Relaxed surfaces of KTaO3 (Pm-3m)

Miller indices refer to the conventional cell with roughly a = 4.0 Å. A slab's termination, or an adsorbate's site, needn't be the most stable one. Unless it was free, the lattice is the bulk crystal's, which may come from another functional.

A (211) slab (7 K, 21 O and 7 Ta atoms), relaxed in r2SCAN:
35
Lattice="5.6431 0 0 0 6.9113 0 0 0 26.9631" pbc="T T F"
O 0.083 6.358 7.255
K 0.084 2.042 7.912
O 2.902 2.108 8.706
Ta 0.08 5.601 8.856
O 1.559 4.54 9.247
O 4.24 4.543 9.244
O 0.081 0.076 10.124
Ta 2.903 3.246 10.09
K 2.902 6.843 10.225
O 1.47 2.314 11.06
O 4.334 2.314 11.061
Ta 0.081 1.178 11.878
K 0.081 4.572 11.915
O 2.902 4.64 11.878
O 1.47 0.006 12.629
O 4.334 0.006 12.628
O 0.081 2.304 13.482
K 2.903 2.304 13.482
Ta 2.903 5.759 13.482
O 1.47 4.602 14.335
O 4.334 4.601 14.335
K 0.081 0.035 15.048
Ta 0.081 3.43 15.085
O 2.902 6.879 15.085
O 1.47 2.294 15.903
O 4.334 2.293 15.902
K 2.902 4.676 16.738
O 0.081 4.531 16.839
Ta 2.903 1.361 16.873
O 1.559 0.068 17.716
O 4.24 0.064 17.719
Ta 0.08 5.918 18.107
O 2.902 2.5 18.258
K 0.084 2.565 19.051
O 0.083 5.161 19.708

A (100) slab (8 K, 24 O and 8 Ta atoms), relaxed in r2SCAN:
40
Lattice="5.6431 0 0 0 5.6431 0 0 0 31.5211" pbc="T T F"
K 0 0 7.53
O 2.822 0 7.593
Ta 2.822 0 9.367
O 1.363 1.426 9.563
O 4.281 1.426 9.563
O 1.363 4.217 9.563
O 4.281 4.217 9.563
Ta 0 2.822 9.894
K 0 0 11.679
O 2.822 0 11.708
O 0 2.822 11.717
K 2.822 2.822 11.655
Ta 2.822 0 13.574
O 1.407 1.415 13.727
O 4.236 1.415 13.727
O 1.407 4.228 13.727
O 4.236 4.228 13.727
Ta 0 2.822 13.893
K 0 0 15.761
O 2.822 0 15.759
O 0 2.822 15.762
K 2.822 2.822 15.76
Ta 2.822 0 17.628
O 1.414 1.407 17.794
O 4.229 1.407 17.794
O 1.414 4.236 17.794
O 4.229 4.236 17.794
Ta 0 2.822 17.947
O 2.822 0 19.804
O 0 2.822 19.813
K 2.822 2.822 19.842
K 0 0 19.867
Ta 2.822 0 21.627
O 1.459 1.395 21.958
O 4.184 1.395 21.958
O 1.459 4.248 21.958
O 4.184 4.248 21.958
Ta 0 2.822 22.154
O 0 2.822 23.928
K 2.822 2.822 23.991

A (310) slab (18 K, 54 O and 18 Ta atoms), relaxed in r2SCAN:
90
Lattice="7.9805 0 0 0 12.6183 0 0 0 26.9165" pbc="T T F"
O 5.985 3.834 7.31
O 1.995 10.363 7.778
O 0.149 2.355 8.11
O 3.841 2.355 8.11
K 0.042 8.591 8.139
K 3.949 8.591 8.139
Ta 5.985 2.403 8.35
Ta 1.995 2.158 8.604
O 5.985 0.379 8.678
O 1.995 6.882 9.026
O 5.985 6.957 8.972
O 1.995 0.445 9.155
K 4.08 5.035 9.315
K 7.891 5.035 9.315
Ta 1.995 11.041 9.423
O 4.025 11.201 9.554
O 7.946 11.201 9.554
Ta 5.985 11.382 9.776
O 5.985 3.062 10.071
O 5.985 9.432 10.086
O 1.995 3.106 10.156
O 1.995 9.37 10.365
Ta 5.985 7.499 10.699
Ta 1.995 7.415 10.766
O 3.995 7.529 10.915
O 7.976 7.529 10.915
K 4.013 1.193 10.973
K 7.958 1.193 10.973
O 5.985 5.627 11.438
O 1.995 5.607 11.546
O 5.985 11.995 11.499
O 1.995 11.895 11.595
O 0.003 3.729 12.082
O 3.988 3.729 12.082
K 0.017 10.025 12.147
K 3.974 10.025 12.147
Ta 5.985 3.834 12.232
Ta 1.995 3.786 12.302
O 5.985 1.879 12.743
O 1.995 1.853 12.779
O 1.995 8.176 12.941
O 5.985 8.258 12.85
Ta 1.995 12.53 13.317
O 0 0 13.458
O 3.99 0 13.458
K 0 6.309 13.458
K 3.99 6.309 13.458
Ta 5.985 0.088 13.6
O 5.985 4.442 13.975
O 1.995 4.36 14.066
O 5.985 10.765 14.137
O 1.995 10.74 14.174
Ta 5.985 8.833 14.614
Ta 1.995 8.785 14.684
K 4.007 2.594 14.77
K 7.964 2.594 14.77
O 3.993 8.889 14.834
O 7.978 8.889 14.834
O 5.985 0.723 15.322
O 1.995 0.624 15.418
O 5.985 7.012 15.37
O 1.995 6.991 15.478
K 0.023 11.425 15.943
K 3.968 11.425 15.943
O 0.005 5.089 16.001
O 3.985 5.089 16.001
Ta 1.995 5.119 16.217
Ta 5.985 5.204 16.151
O 5.985 3.249 16.551
O 1.995 3.186 16.831
O 5.985 9.513 16.761
O 1.995 9.556 16.845
Ta 1.995 1.236 17.14
O 0.035 1.417 17.362
O 3.956 1.417 17.362
Ta 5.985 1.577 17.493
K 0.09 7.584 17.601
K 3.901 7.584 17.601
O 5.985 12.173 17.761
O 1.995 5.662 17.944
O 5.985 5.736 17.891
O 1.995 12.239 18.238
Ta 5.985 10.461 18.312
Ta 1.995 10.215 18.567
K 4.032 4.028 18.778
K 7.939 4.028 18.778
O 4.139 10.263 18.807
O 7.832 10.263 18.807
O 5.985 2.256 19.138
O 1.995 8.784 19.606

A (210) slab (12 K, 36 O and 12 Ta atoms), relaxed in r2SCAN:
60
Lattice="7.9805 0 0 0 8.9225 0 0 0 26.267" pbc="T T F"
O 7.016 2.559 7.542
O 1.471 3.567 7.58
K 7.938 8.787 7.593
K 3.946 5.791 7.966
O 4.127 2.895 8.242
O 1.913 7.128 8.616
O 6.105 7.035 8.66
Ta 2.324 2.661 8.825
Ta 5.874 2.484 8.882
K 0.098 5.27 9.198
O 1.861 0.886 9.278
O 6.008 0.79 9.571
Ta 2.023 7.886 10.247
O 6.24 3.607 10.316
Ta 6.006 7.786 10.306
O 2.068 3.57 10.404
O 4.006 8.021 10.388
O 0.024 8.028 10.457
O 2.028 6.247 11.304
K 0.074 1.71 11.386
O 6.036 6.199 11.376
K 4.056 1.684 11.481
O 2.061 0.087 12.242
O 0.083 4.428 12.211
O 4.066 4.399 12.189
Ta 6.043 4.469 12.33
Ta 2.061 4.552 12.311
O 6.041 8.89 12.294
O 6.058 2.64 13.089
K 0.05 7.143 13.134
K 4.041 7.133 13.133
O 2.067 2.714 13.178
Ta 2.052 0.884 13.937
Ta 6.052 0.802 13.956
O 6.051 5.266 14.025
O 2.051 5.386 13.973
O 4.073 0.925 14.056
O 0.076 0.955 14.078
K 0.066 3.67 14.786
K 4.064 3.644 14.881
O 2.045 8.077 14.891
O 6.019 8.029 14.963
O 4.014 6.248 15.81
O 6.059 1.784 15.863
O 0.016 6.255 15.879
O 2.249 1.746 15.951
Ta 6.013 6.39 16.02
Ta 2.016 6.49 15.961
O 2.018 4.563 16.696
O 5.851 4.467 16.989
K 4.088 0.083 17.069
Ta 6.314 2.692 17.442
Ta 1.884 2.869 17.385
O 2.114 7.241 17.607
O 5.903 7.149 17.651
O 0.136 2.458 18.025
K 7.936 8.485 18.301
O 5.461 1.787 18.687
O 3.025 2.794 18.725
K 3.948 5.489 18.674
